Relaxed point defects in BaAgTeF (P4/nmm)

Each is one defect in a periodic cell, named by the atoms that it adds and removes. Nearby atoms may have rearranged, and its site needn't be the most stable one. Unless it was free, the lattice is the bulk crystal's, which may come from another functional.

One interstitial H atom (Ag12Ba12F12HTe12, charge +1), loosely relaxed in r2SCAN+rVV10:
49
Lattice="-4.5286 9.0573 0 -4.5286 0 -9.5448 -9.0573 -9.0573 0" pbc="T T T"
F -12.417 -5.679 -9.534
F -10.19 -3.472 -9.528
F -14.719 1.152 -9.516
F -12.499 3.374 -9.526
Ba -12.504 -7.971 -8.179
Ba -12.467 -3.411 -8.155
Ba -7.897 -3.402 -8.166
Ba -12.411 1.087 -8.188
Ba -7.906 1.098 -8.23
Ba -7.928 5.641 -8.186
H -10.179 -6.321 -7.775
Te -10.176 -1.112 -6.655
Te -5.654 -1.156 -6.579
Te -14.726 -1.122 -6.614
Te -10.148 3.353 -6.64
Te -5.702 3.371 -6.631
Te -10.184 -5.568 -6.229
Ag -12.485 -1.098 -4.85
Ag -7.882 -1.072 -4.831
Ag -10.153 1.093 -4.8
Ag -5.702 1.108 -4.792
Ag -7.929 3.335 -4.824
Ag -10.142 5.618 -4.834
Ag -5.704 5.659 -4.844
Ag -7.925 7.869 -4.821
Ag -12.716 -5.764 -4.744
Ag -14.73 0.965 -4.709
Ag -12.183 3.309 -4.746
Ag -10.182 -2.865 -4.533
Te -12.47 -3.452 -3.098
Te -7.906 -3.449 -3.088
Te -7.921 5.607 -3.055
Te -12.436 1.089 -3.015
Te -7.935 1.106 -3
Te -3.414 1.077 -3.02
Ba -5.659 -1.2 -1.451
Ba -10.186 3.375 -1.463
Ba -5.668 7.876 -1.472
Ba -10.179 -5.68 -1.445
Ba -10.191 -1.136 -1.382
Ba -5.679 3.362 -1.422
F -3.392 -1.183 -0.06
F -5.663 1.077 -0.058
F -1.117 1.093 -0.074
F -3.393 3.388 -0.063
F -10.177 -3.419 -0.038
F -12.475 -1.157 -0.048
F -7.917 -1.173 -0.037
F -5.66 5.632 -0.047

One interstitial H atom (Ag12Ba12F12HTe12, charge -1), loosely relaxed in r2SCAN+rVV10:
49
Lattice="-4.5286 9.0573 0 -4.5286 0 -9.5448 -9.0573 -9.0573 0" pbc="T T T"
F -7.933 -1.197 -9.52
F -10.277 1.137 -9.476
F -5.598 1.119 -9.499
F -7.941 3.471 -9.501
Ba -12.438 -3.408 -8.157
Ba -7.919 1.128 -8.213
Ba -12.411 -7.933 -8.096
Ba -7.92 -3.416 -8.141
Ba -12.494 1.13 -8.088
Ba -7.921 5.694 -8.115
Te -10.133 -5.568 -6.573
Te -14.638 -1.212 -6.571
Te -5.713 -1.157 -6.564
Te -10.178 -1.115 -6.558
Te -5.702 3.417 -6.592
Te -10.172 3.373 -6.544
H -3.3 1.142 -5.672
Ag -10.425 -7.919 -4.845
Ag -12.477 -5.821 -4.834
Ag -7.896 -5.616 -4.789
Ag -5.695 -3.416 -4.769
Ag -10.165 -3.345 -4.751
Ag -12.419 -1.203 -4.781
Ag -7.944 -1.163 -4.788
Ag -3.4 -0.961 -4.83
Ag -10.202 1.12 -4.751
Ag -5.472 1.134 -4.791
Ag -7.903 3.444 -4.783
Ag -5.648 5.614 -4.747
Te -12.512 1.12 -3.094
Te -7.902 1.132 -3.075
Te -12.441 -3.449 -3.018
Te -7.934 -3.39 -2.97
Te -7.935 5.7 -3.029
Te -3.437 1.139 -2.621
Ba -10.184 3.373 -1.454
Ba -10.188 -5.663 -1.365
Ba -10.205 -1.1 -1.437
Ba -5.689 -1.121 -1.376
Ba -5.684 3.4 -1.392
Ba -5.645 7.918 -1.392
F -7.892 -5.66 -0.022
F -10.182 -3.369 -0.03
F -5.653 -3.418 -0.036
F -12.435 -1.137 -0.014
F -7.957 -1.118 -0.009
F -10.167 1.138 -0.023
F -7.95 3.378 -0.018
F -5.657 5.653 -0.005
